Relaxed surfaces of GeTi2 (I4/mcm)

Miller indices refer to the conventional cell with roughly a = 6.2 Å, c = 5.0 Å. A slab's termination, or an adsorbate's site, needn't be the most stable one. Unless it was free, the lattice is the bulk crystal's, which may come from another functional.

A (101) slab (8 Ge and 16 Ti atoms), relaxed in r2SCAN:
24
Lattice="5.0532 0 0 1.2688 4.8913 0 0 0 29.1837" pbc="T T F"
Ge 1.899 1.469 7.495
Ti 1.665 4.072 7.55
Ti 4.354 2.226 8.266
Ti 4.437 4.664 9.29
Ge 0.676 0.566 9.701
Ti 2.024 2.809 10.004
Ti 4.293 2.158 11.277
Ge 5.685 4.415 11.637
Ti 1.877 0.268 12.062
Ti 1.896 2.667 13.223
Ge 4.425 3.422 13.617
Ti 4.531 0.785 13.991
Ti 1.769 0.18 15.193
Ge 3.144 2.434 15.567
Ti 5.672 3.189 15.961
Ti 4.423 0.697 17.122
Ge 1.883 1.441 17.546
Ti 3.276 3.698 17.907
Ti 5.545 3.047 19.18
Ge 0.571 0.399 19.483
Ti 3.132 1.192 19.893
Ti 3.215 3.63 20.918
Ti 0.85 1.784 21.634
Ge 5.67 4.387 21.689

A (112) slab (10 Ge and 20 Ti atoms), relaxed in r2SCAN:
30
Lattice="5.0532 0 0 0 8.746 0 0 0 24.7945" pbc="T T F"
Ti 1.951 2.187 7.673
Ge 0.604 4.387 7.729
Ge 0.604 8.732 7.729
Ti 3.109 5.103 8.173
Ti 3.109 8.016 8.173
Ti 4.399 2.187 8.812
Ti 0.704 6.56 9.342
Ti 1.931 0.841 10.163
Ti 1.931 3.532 10.163
Ge 4.492 4.396 10.218
Ge 4.492 8.723 10.218
Ti 3.01 6.56 10.794
Ti 4.508 2.187 11.737
Ge 3.15 4.4 12.397
Ti 0.623 5.25 12.397
Ti 0.623 7.869 12.397
Ge 3.15 8.719 12.397
Ti 1.792 2.187 13.058
Ti 3.29 6.56 14.001
Ti 4.369 0.841 14.632
Ti 4.369 3.532 14.632
Ge 1.808 4.396 14.576
Ge 1.808 8.723 14.576
Ti 0.543 6.56 15.453
Ti 1.901 2.187 15.982
Ti 3.191 5.103 16.622
Ti 3.191 8.016 16.622
Ti 4.349 2.187 17.121
Ge 0.643 4.387 17.066
Ge 0.643 8.732 17.066

A (211) slab (10 Ge and 20 Ti atoms), relaxed in r2SCAN:
30
Lattice="5.0532 0 0 1.2469 7.8954 0 0 0 25.623" pbc="T T F"
Ge 2.052 6.813 7.243
Ti 4.463 3.545 7.753
Ti 1.891 1.396 7.962
Ti 4.426 6.515 8.149
Ge 4.449 0.885 8.336
Ti 1.824 4.529 8.41
Ge 3.174 2.705 9.815
Ti 1.975 7.068 10.01
Ti 4.424 5.019 10.304
Ti 0.63 2.263 10.436
Ti 3.076 0.232 10.691
Ge 1.9 4.558 11.025
Ge 5.67 6.384 12.224
Ti 3.259 2.804 12.463
Ti 0.625 0.785 12.678
Ti 3.137 5.915 12.945
Ti 5.557 3.896 13.16
Ge 3.146 0.316 13.399
Ge 1.863 2.142 14.598
Ti 5.74 6.468 14.931
Ti 3.133 4.437 15.187
Ti 4.391 1.681 15.319
Ti 3.035 7.527 15.613
Ge 5.642 3.995 15.808
Ti 1.938 2.171 17.213
Ge 4.367 5.815 17.286
Ti 4.389 0.185 17.474
Ti 1.872 5.304 17.661
Ti 4.353 3.155 17.87
Ge 2.957 7.782 18.38

A (312) slab (14 Ge and 28 Ti atoms), relaxed in r2SCAN:
42
Lattice="5.0532 0 0 -0.0219 12.3821 0 0 0 25.2038" pbc="T T F"
Ti 3.126 3.047 7.55
Ti 0.739 4.989 7.695
Ge 0.637 2.224 7.762
Ge 3.307 8.331 7.817
Ti 3.137 5.85 8.515
Ti 0.633 7.876 8.645
Ti 4.403 10.61 8.997
Ti 1.966 0.417 9.185
Ge 1.91 10.066 9.259
Ge 4.509 3.818 9.572
Ti 4.34 1.238 9.98
Ti 1.962 3.249 10.068
Ti 0.659 6.008 10.47
Ti 3.254 8.076 10.584
Ge 3.194 5.416 11.088
Ge 0.632 11.567 11.072
Ti 0.548 8.971 11.434
Ti 3.139 10.995 11.614
Ti 1.887 1.367 11.977
Ti 4.52 3.395 12.165
Ge 4.409 0.753 12.593
Ge 1.891 6.99 12.611
Ti 1.78 4.347 13.039
Ti 4.413 6.375 13.226
Ti 3.139 9.129 13.59
Ti 0.677 11.153 13.77
Ge 3.106 2.326 14.116
Ge 0.593 8.557 14.132
Ti 3.025 12.048 14.62
Ti 0.588 1.734 14.734
Ti 4.338 4.494 15.136
Ti 1.96 6.504 15.224
Ge 1.791 3.924 15.632
Ge 4.368 10.058 15.945
Ti 4.334 7.326 16.019
Ti 1.875 9.514 16.207
Ti 0.592 12.248 16.559
Ti 3.163 1.892 16.689
Ge 0.61 5.519 17.442
Ge 2.971 11.793 17.387
Ti 0.508 2.754 17.509
Ti 3.174 4.695 17.654

A (111) slab (28 Ge and 56 Ti atoms), relaxed in r2SCAN:
84
Lattice="8.746 0 0 0 13.3818 0 0 0 26.2842" pbc="T T F"
Ti 5.274 1.605 7.601
Ti 7.845 1.605 7.601
Ge 4.424 12.399 7.941
Ge 8.695 12.399 7.941
Ge 4.389 5.514 7.98
Ge 8.73 5.514 7.98
Ti 6.56 4.177 8.156
Ti 2.187 11.149 8.307
Ti 2.187 0.552 8.452
Ti 6.56 7.048 8.455
Ti 0.78 3.299 9.054
Ti 3.593 3.299 9.054
Ti 5.184 10.15 9.161
Ti 7.935 10.15 9.161
Ge 0.102 7.647 9.537
Ge 4.271 7.647 9.537
Ti 6.56 12.821 9.533
Ti 2.187 6.035 9.577
Ge 0.017 0.867 9.874
Ge 4.356 0.867 9.874
Ti 6.56 2.396 10.066
Ti 2.187 9.192 10.203
Ti 5.224 5.284 10.626
Ti 7.895 5.284 10.626
Ti 0.84 11.884 10.652
Ti 3.533 11.884 10.652
Ti 6.56 8.017 11.112
Ti 2.187 1.37 11.328
Ge 4.379 2.856 11.503
Ge 8.74 2.856 11.503
Ge 4.415 9.497 11.569
Ge 8.704 9.497 11.569
Ti 6.56 11.086 11.63
Ti 2.187 4.385 11.656
Ti 0.87 7.129 12.18
Ti 3.503 7.129 12.18
Ti 5.247 0.49 12.338
Ti 7.872 0.49 12.338
Ti 6.56 3.271 12.956
Ti 2.187 9.941 13.016
Ge 0.001 4.806 13.13
Ge 4.372 4.806 13.13
Ge -0.001 11.467 13.154
Ge 4.374 11.467 13.154
Ti 6.56 6.332 13.268
Ti 2.187 13.002 13.328
Ti 0.874 2.401 13.946
Ti 3.499 2.401 13.946
Ti 5.243 9.144 14.104
Ti 7.876 9.144 14.104
Ti 6.56 11.888 14.628
Ti 2.187 5.187 14.654
Ge 0.042 6.776 14.715
Ge 4.331 6.776 14.715
Ge 0.006 0.035 14.781
Ge 4.367 0.035 14.781
Ti 6.56 1.521 14.956
Ti 2.187 8.256 15.172
Ti 5.213 4.389 15.632
Ti 7.906 4.389 15.632
Ti 0.851 10.989 15.658
Ti 3.522 10.989 15.658
Ti 6.56 7.081 16.082
Ti 2.187 0.495 16.218
Ge 4.39 2.024 16.41
Ge 8.729 2.024 16.41
Ge 4.475 8.626 16.748
Ge 8.644 8.626 16.748
Ti 6.56 10.238 16.707
Ti 2.187 3.452 16.751
Ti 0.811 6.123 17.124
Ti 3.562 6.123 17.124
Ti 5.153 12.974 17.23
Ti 7.966 12.974 17.23
Ti 6.56 2.339 17.832
Ti 2.187 9.225 17.829
Ti 6.56 5.124 17.977
Ti 2.187 12.096 18.128
Ge 0.051 3.874 18.343
Ge 4.322 3.874 18.343
Ge 0.016 10.759 18.305
Ge 4.357 10.759 18.305
Ti 0.901 1.286 18.683
Ti 3.472 1.286 18.683

A (332) slab (18 Ge and 36 Ti atoms), relaxed in r2SCAN:
54
Lattice="8.746 0 0 0 8.765 0 0 0 25.0333" pbc="T T F"
Ge 4.392 0.865 7.322
Ge 8.727 0.865 7.322
Ti 6.56 2.482 7.505
Ti 5.31 5.653 7.653
Ti 7.809 5.653 7.653
Ti 6.56 8.361 7.766
Ge 0.087 3.256 8.48
Ge 4.286 3.256 8.48
Ti 2.187 4.919 8.703
Ti 2.187 1.673 8.773
Ti 0.767 7.663 8.799
Ti 3.606 7.663 8.799
Ti 5.217 1.105 9.963
Ti 7.902 1.105 9.963
Ti 6.56 3.926 9.993
Ge 4.378 5.424 10.036
Ge 8.741 5.424 10.036
Ti 6.56 6.967 9.963
Ti 2.187 0.445 11.14
Ti 0.867 3.241 11.166
Ti 3.506 3.241 11.166
Ti 2.187 6.117 11.347
Ge 0.01 7.658 11.317
Ge 4.363 7.658 11.317
Ti 6.56 2.613 12.35
Ge 4.376 1.097 12.517
Ge 8.743 1.097 12.517
Ti 5.253 5.48 12.517
Ti 7.866 5.48 12.517
Ti 6.56 8.346 12.683
Ge 0.01 3.301 13.716
Ge 4.363 3.301 13.716
Ti 2.187 4.842 13.686
Ti 2.187 1.75 13.894
Ti 0.867 7.718 13.868
Ti 3.506 7.718 13.868
Ge 4.378 5.535 14.997
Ge 8.741 5.535 14.997
Ti 6.56 7.034 15.041
Ti 5.217 1.089 15.071
Ti 7.902 1.089 15.071
Ti 6.56 3.993 15.071
Ti 0.767 3.297 16.234
Ti 3.606 3.297 16.234
Ti 2.187 0.522 16.261
Ti 2.187 6.04 16.33
Ge 0.087 7.703 16.553
Ge 4.286 7.703 16.553
Ti 6.56 2.599 17.268
Ti 5.31 5.307 17.38
Ti 7.809 5.307 17.38
Ti 6.56 8.477 17.528
Ge 4.392 1.329 17.712
Ge 8.727 1.329 17.712

A (001) slab (10 Ge and 20 Ti atoms), relaxed in r2SCAN:
30
Lattice="6.1844 0 0 0 6.1844 0 0 0 27.3603" pbc="T T F"
Ge 0 0 7.354
Ti 2.112 0.938 8.749
Ti 5.247 2.112 8.749
Ti 0.938 4.073 8.749
Ti 4.073 5.247 8.749
Ge 3.092 3.092 9.712
Ge 0 0 9.884
Ti 4.037 0.96 11.111
Ti 0.96 2.148 11.111
Ti 5.225 4.037 11.111
Ti 2.148 5.225 11.111
Ge 0 0 12.424
Ge 3.092 3.092 12.397
Ti 2.163 0.939 13.68
Ti 5.246 2.163 13.68
Ti 0.939 4.021 13.68
Ti 4.021 5.246 13.68
Ge 0 0 14.936
Ge 3.092 3.092 14.963
Ti 4.037 0.96 16.25
Ti 0.96 2.148 16.25
Ti 5.225 4.037 16.25
Ti 2.148 5.225 16.25
Ge 0 0 17.476
Ge 3.092 3.092 17.648
Ti 2.112 0.938 18.611
Ti 5.247 2.112 18.611
Ti 0.938 4.073 18.611
Ti 4.073 5.247 18.611
Ge 0 0 20.006
